Relaxed structures: I4/m Ta4N5(001) on Fdd2 TiP2S6(110)

3 cells of Ta4N5(001) on 1 of TiP2S6(110), with [100] along [1-10]; the film is strained by +2.5% and −1.8% in the plane and −0.1% along its normal. The learned potential PET-MAD placed the film on the substrate, for up to three pairs of terminations. DFT then relaxed up to 6 Å on each side of the interface, with the rest of the substrate held and the rest of the film rigid, and the same atoms of each slab alone.

The interface (90 N, 24 P, 72 S, 72 Ta and 12 Ti atoms), relaxed in r2SCAN+rVV10:
270
Lattice="6.7234 0 0 0 21.0637 0 0 0 46.08" pbc="T T F"
S 5.022 15.742 6.9
S 4.814 12.388 7.137
S 1.912 14.223 7.15
P 3.812 14.361 7.478
S 1.493 6.889 7.566
S 4.95 8.815 7.625
S 1.944 10.344 7.564
P 1.526 8.688 8.605
Ti 4.107 10.923 8.613
P 6.114 8.797 9.25
P 4.075 14.108 9.7
Ti 1.368 6.149 9.763
S 0.266 4.04 10.129
S 3.133 12.355 10.239
S 2.817 1.65 10.298
S 3.351 4.986 10.341
S 5.829 10.479 10.287
S 6.043 14.176 10.267
S 5.968 7.073 10.363
S 2.458 8.289 10.354
S 0.046 20.786 10.438
S 6.518 17.447 10.588
S 3.131 19.415 10.575
S 3.189 15.631 10.711
P 2.095 3.449 10.799
P 6.372 19.184 11.603
Ti 5.274 15.76 11.873
Ti 1.937 21.037 11.947
P 4.254 19.194 12.24
P 2.033 3.409 13.024
S 0.65 15.524 13.203
S 4.094 17.452 13.238
S 0.743 19.42 13.297
S 3.872 20.79 13.407
S 1.149 1.654 13.526
S 3.992 3.622 13.46
S 0.572 12.186 13.471
S 4.451 14.154 13.536
S 4.572 10.259 13.59
S 0.977 8.888 13.699
S 1.07 4.993 13.793
S 4.35 6.92 13.758
P 6.41 13.94 13.973
P 4.195 8.674 14.764
Ti 3.138 5.261 15.069
Ti 6.5 10.526 15.069
P 2.082 8.674 15.375
P 6.59 13.94 16.166
S 5.207 4.993 16.346
S 1.927 6.92 16.381
S 5.3 8.888 16.44
S 1.705 10.259 16.549
S 5.128 1.654 16.613
S 1.826 14.154 16.602
S 2.284 3.622 16.679
S 5.705 12.186 16.668
S 2.405 20.79 16.732
S 5.534 19.42 16.841
S 5.627 15.524 16.935
S 2.183 17.452 16.9
P 4.244 3.409 17.115
P 2.028 19.206 17.906
Ti 0.972 15.792 18.212
Ti 4.333 21.058 18.212
P 6.638 19.206 18.517
P 4.423 3.409 19.308
S 3.04 15.524 19.488
S 6.484 17.452 19.523
S 3.133 19.42 19.582
S 6.382 3.622 19.745
S 6.262 20.79 19.692
S 3.538 1.654 19.81
S 2.962 12.186 19.755
S 0.118 14.154 19.821
S 0.239 10.259 19.874
S 0.016 6.92 20.043
S 3.367 8.888 19.983
S 3.46 4.993 20.078
P 2.077 13.94 20.257
P 6.573 8.669 21.051
Ti 5.533 5.256 21.321
Ti 2.159 10.508 21.334
P 4.46 8.657 21.675
S 0.943 4.978 22.497
P 2.327 13.854 22.496
S 0.831 1.6 22.695
S 4.323 6.897 22.676
S 0.961 8.873 22.726
S 4.372 13.89 22.773
S 4.747 3.595 22.912
S 4.063 10.234 22.864
S 4.554 17.722 22.881
S 1.367 12.146 22.999
S 4.622 20.913 23.215
P 0.005 3.374 23.252
S 1.316 19.356 23.263
S 1.556 15.456 23.513
Ti 3.854 15.81 23.977
Ti 0.051 0.002 24.311
P 4.32 19.221 24.288
P 2.208 19.078 25.135
P 0.214 3.468 25.435
S 1.959 0.049 25.831
S 5.686 1.839 25.809
S 2.194 3.353 25.823
S 5.727 19.365 25.802
S 6.048 5.213 25.897
S 4.853 15.865 25.893
N 0.288 9.757 28.174
N 0.272 16.718 28.241
N 5.625 6.908 28.333
N 1.528 12.535 28.349
N 5.669 13.82 28.317
N 1.633 19.469 28.344
Ta 1.264 0.325 28.378
N 3.011 1.437 28.407
Ta 5.2 1.907 28.43
N 0.321 2.738 28.359
Ta 2.186 3.535 28.397
N 4.357 3.901 28.41
Ta 6.161 5.001 28.39
N 1.566 5.517 28.371
N 2.983 8.499 28.398
N 4.308 10.966 28.376
N 2.942 15.442 28.416
Ta 5.072 15.878 28.406
N 4.267 17.972 28.395
Ta 6.177 18.777 28.425
N 5.84 20.959 28.384
Ta 1.014 7.604 28.531
Ta 5.121 8.912 28.544
Ta 2.207 10.476 28.529
Ta 6.185 11.894 28.512
Ta 1.017 14.62 28.515
Ta 2.182 17.46 28.524
N 0.958 0.499 30.476
Ta 2.995 1.134 30.489
N 5.021 2.037 30.47
N 2.336 3.339 30.471
Ta 4.351 4.212 30.516
N 6.37 4.88 30.49
N 3.644 6.148 30.544
N 0.93 7.548 30.497
Ta 3.006 8.106 30.517
N 4.998 9.08 30.506
N 2.282 10.346 30.491
Ta 4.286 11.277 30.521
N 6.351 11.89 30.501
Ta 1.748 12.492 30.54
N 3.648 13.227 30.542
Ta 5.556 13.972 30.535
N 0.926 14.569 30.49
Ta 2.979 15.166 30.526
N 4.983 16.088 30.486
N 2.303 17.355 30.501
Ta 4.332 18.265 30.493
N 6.393 18.875 30.466
Ta 1.774 19.512 30.532
N 3.686 20.24 30.522
Ta 5.601 20.975 30.525
Ta 1.717 5.444 30.551
Ta 5.535 6.928 30.554
Ta 0.994 0.707 32.566
Ta 5.109 1.91 32.578
N 0.297 2.673 32.62
Ta 2.206 3.434 32.575
Ta 6.326 4.635 32.576
Ta 0.981 7.711 32.577
Ta 5.101 8.957 32.597
N 0.287 9.695 32.637
Ta 2.182 10.462 32.584
Ta 6.327 11.673 32.589
Ta 0.972 14.754 32.582
Ta 5.107 15.976 32.583
N 0.288 16.735 32.634
Ta 2.199 17.466 32.603
Ta 6.315 18.718 32.559
N 3.01 1.383 32.663
N 4.303 3.967 32.673
N 1.603 5.554 32.685
N 5.702 6.83 32.688
N 2.993 8.411 32.665
N 4.298 10.998 32.674
N 1.59 12.586 32.68
N 5.697 13.86 32.674
N 3.008 15.429 32.68
N 4.302 18.026 32.668
N 1.599 19.588 32.67
N 5.716 20.858 32.672
N 3.649 6.187 34.741
N 3.649 13.208 34.741
N 3.649 20.229 34.741
N 0.941 0.451 34.759
Ta 2.96 1.155 34.773
N 4.958 2.055 34.76
N 2.355 3.31 34.759
Ta 4.351 4.21 34.776
N 6.364 4.907 34.759
Ta 1.747 5.412 34.759
Ta 5.551 6.963 34.76
N 0.941 7.473 34.759
Ta 2.96 8.176 34.773
N 4.958 9.076 34.76
N 2.355 10.331 34.759
Ta 4.351 11.231 34.776
N 6.364 11.929 34.759
Ta 1.747 12.434 34.759
Ta 5.551 13.985 34.76
N 0.941 14.494 34.759
Ta 2.96 15.197 34.773
N 4.958 16.098 34.76
N 2.355 17.352 34.759
Ta 4.351 18.252 34.776
N 6.364 18.95 34.759
Ta 1.747 19.455 34.759
Ta 5.551 21.006 34.76
N 0.286 2.678 36.839
N 0.286 9.699 36.839
N 0.286 16.721 36.839
Ta 0.933 0.725 36.902
N 3.003 1.303 36.889
Ta 5.093 1.956 36.897
Ta 2.2 3.401 36.9
N 4.296 4.057 36.892
Ta 6.37 4.638 36.902
N 1.657 5.553 36.898
N 5.645 6.83 36.897
Ta 0.933 7.746 36.902
N 3.003 8.325 36.889
Ta 5.093 8.978 36.897
Ta 2.2 10.422 36.9
N 4.296 11.078 36.892
Ta 6.37 11.659 36.902
N 1.657 12.574 36.898
N 5.645 13.851 36.897
Ta 0.933 14.767 36.902
N 3.003 15.346 36.889
Ta 5.093 15.999 36.897
Ta 2.2 17.444 36.9
N 4.296 18.099 36.892
Ta 6.37 18.681 36.902
N 1.657 19.595 36.898
N 5.645 20.872 36.897
Ta 2.848 1.339 38.871
Ta 4.455 4.015 38.871
Ta 1.708 5.402 38.866
Ta 5.589 6.976 38.865
Ta 2.848 8.361 38.871
Ta 4.455 11.037 38.871
Ta 1.708 12.424 38.866
Ta 5.589 13.997 38.865
Ta 2.848 15.382 38.871
Ta 4.455 18.058 38.871
Ta 1.708 19.445 38.866
Ta 5.589 21.018 38.865
N 0.958 0.431 39.087
N 4.919 1.976 39.119
N 2.386 3.379 39.119
N 6.344 4.925 39.092
N 0.958 7.452 39.087
N 4.919 8.997 39.119
N 2.386 10.4 39.119
N 6.344 11.947 39.092
N 0.958 14.473 39.087
N 4.919 16.018 39.119
N 2.386 17.421 39.119
N 6.344 18.968 39.092
N 3.65 6.189 39.2
N 3.65 13.21 39.2
N 3.65 20.231 39.2

The strained slab of I4/m Ta4N5(001) alone (90 N and 72 Ta atoms), relaxed in r2SCAN+rVV10:
162
Lattice="6.7234 0 0 0 21.0637 0 0 0 24" pbc="T T F"
N 0.282 2.69 6.444
N 0.282 9.711 6.444
N 0.282 16.732 6.444
N 1.588 5.545 6.608
N 5.7 6.856 6.608
N 1.588 12.566 6.608
N 5.7 13.878 6.608
N 1.588 19.587 6.608
N 5.7 20.899 6.608
N 2.972 1.469 6.662
N 4.317 3.911 6.663
N 2.972 8.491 6.662
N 4.317 10.932 6.663
N 2.972 15.512 6.662
N 4.317 17.954 6.663
Ta 1.068 0.518 6.817
Ta 5.108 1.883 6.825
Ta 2.18 3.497 6.825
Ta 6.221 4.863 6.817
Ta 1.068 7.539 6.817
Ta 5.108 8.905 6.825
Ta 2.18 10.518 6.825
Ta 6.221 11.884 6.817
Ta 1.068 14.56 6.817
Ta 5.108 15.926 6.825
Ta 2.18 17.539 6.825
Ta 6.221 18.905 6.817
N 0.935 0.508 8.805
Ta 2.99 1.131 8.807
N 5 2.057 8.795
N 2.287 3.323 8.793
Ta 4.297 4.251 8.807
N 6.352 4.872 8.803
Ta 1.747 5.462 8.832
Ta 5.541 6.939 8.831
N 0.935 7.529 8.805
Ta 2.99 8.152 8.807
N 5 9.079 8.795
N 2.287 10.345 8.793
Ta 4.297 11.272 8.807
N 6.352 11.893 8.804
Ta 1.747 12.484 8.832
Ta 5.541 13.961 8.831
N 0.935 14.551 8.805
Ta 2.99 15.173 8.807
N 5 16.1 8.795
N 2.287 17.366 8.793
Ta 4.297 18.293 8.807
N 6.352 18.915 8.803
Ta 1.747 19.505 8.832
Ta 5.541 20.982 8.831
N 3.644 6.201 8.856
N 3.644 13.223 8.856
N 3.644 20.244 8.856
Ta 0.97 0.713 10.884
Ta 5.103 1.943 10.898
N 0.283 2.69 10.934
Ta 2.185 3.437 10.894
Ta 6.319 4.667 10.882
Ta 0.97 7.734 10.884
Ta 5.103 8.964 10.898
N 0.283 9.711 10.934
Ta 2.185 10.459 10.894
Ta 6.319 11.688 10.882
Ta 0.97 14.755 10.884
Ta 5.103 15.985 10.898
N 0.283 16.732 10.934
Ta 2.185 17.48 10.894
Ta 6.319 18.709 10.882
N 2.993 1.395 10.965
N 4.296 3.984 10.966
N 1.588 5.559 10.974
N 5.702 6.842 10.974
N 2.993 8.417 10.965
N 4.296 11.005 10.966
N 1.587 12.581 10.974
N 5.702 13.864 10.974
N 2.993 15.438 10.965
N 4.296 18.026 10.966
N 1.588 19.602 10.974
N 5.701 20.885 10.974
N 3.641 6.197 13.039
N 3.641 13.218 13.039
N 3.641 20.239 13.039
N 0.932 0.461 13.058
Ta 2.952 1.165 13.071
N 4.95 2.065 13.058
N 2.346 3.32 13.058
Ta 4.343 4.22 13.075
N 6.355 4.917 13.057
Ta 1.738 5.422 13.057
Ta 5.543 6.973 13.058
N 0.932 7.483 13.058
Ta 2.952 8.186 13.071
N 4.95 9.086 13.058
N 2.346 10.341 13.058
Ta 4.343 11.241 13.075
N 6.355 11.939 13.057
Ta 1.738 12.444 13.057
Ta 5.543 13.995 13.058
N 0.932 14.504 13.058
Ta 2.952 15.207 13.071
N 4.95 16.108 13.058
N 2.346 17.362 13.058
Ta 4.343 18.262 13.075
N 6.355 18.96 13.057
Ta 1.738 19.465 13.057
Ta 5.543 21.016 13.058
N 0.277 2.688 15.137
N 0.277 9.709 15.137
N 0.277 16.73 15.137
Ta 0.924 0.735 15.2
N 2.995 1.313 15.187
Ta 5.084 1.966 15.196
Ta 2.192 3.411 15.198
N 4.287 4.067 15.19
Ta 6.361 4.648 15.2
N 1.649 5.563 15.196
N 5.636 6.84 15.195
Ta 0.924 7.756 15.2
N 2.995 8.335 15.187
Ta 5.084 8.988 15.196
Ta 2.192 10.432 15.198
N 4.287 11.088 15.19
Ta 6.361 11.669 15.2
N 1.649 12.584 15.196
N 5.636 13.861 15.195
Ta 0.924 14.777 15.2
N 2.995 15.356 15.187
Ta 5.084 16.009 15.196
Ta 2.192 17.453 15.198
N 4.287 18.109 15.19
Ta 6.361 18.691 15.2
N 1.649 19.605 15.196
N 5.636 20.882 15.195
Ta 2.84 1.349 17.169
Ta 4.447 4.025 17.169
Ta 1.699 5.412 17.165
Ta 5.581 6.986 17.163
Ta 2.84 8.37 17.169
Ta 4.447 11.046 17.169
Ta 1.699 12.434 17.165
Ta 5.581 14.007 17.163
Ta 2.84 15.392 17.169
Ta 4.447 18.068 17.169
Ta 1.699 19.455 17.165
Ta 5.581 21.028 17.163
N 0.949 0.441 17.386
N 4.91 1.986 17.417
N 2.378 3.389 17.417
N 6.335 4.935 17.39
N 0.949 7.462 17.386
N 4.91 9.007 17.417
N 2.378 10.41 17.417
N 6.335 11.957 17.39
N 0.949 14.483 17.386
N 4.91 16.028 17.417
N 2.378 17.431 17.417
N 6.335 18.978 17.39
N 3.641 6.199 17.498
N 3.641 13.22 17.498
N 3.641 20.241 17.498
